Relaxed surfaces of ScAlO3 (Pnma)

Miller indices refer to the conventional cell with roughly a = 5.8 Å, b = 3.1 Å, c = 12.3 Å. A slab's termination, or an adsorbate's site, needn't be the most stable one. Unless it was free, the lattice is the bulk crystal's, which may come from another functional.

A (001) slab (4 Al, 12 O and 4 Sc atoms), relaxed in r2SCAN:
20
Lattice="3.1147 0 0 0 5.8451 0 0 0 25.2313" pbc="T T F"
O 2.336 0.765 7.519
O 2.336 3.479 7.552
Sc 0.779 2.116 7.77
Al 2.336 5.052 8.358
O 0.779 5.074 9.283
O 0.779 2.092 9.811
Al 2.336 2.142 10.7
Sc 0.779 5.019 11.389
O 2.336 3.71 11.471
O 2.336 0.649 11.649
O 0.779 5.196 13.582
Sc 2.336 0.826 13.842
O 0.779 2.135 13.761
Al 0.779 3.703 14.531
O 2.336 3.753 15.42
O 2.336 0.771 15.948
Al 0.779 0.793 16.874
Sc 2.336 3.729 17.461
O 0.779 2.367 17.679
O 0.779 5.08 17.713
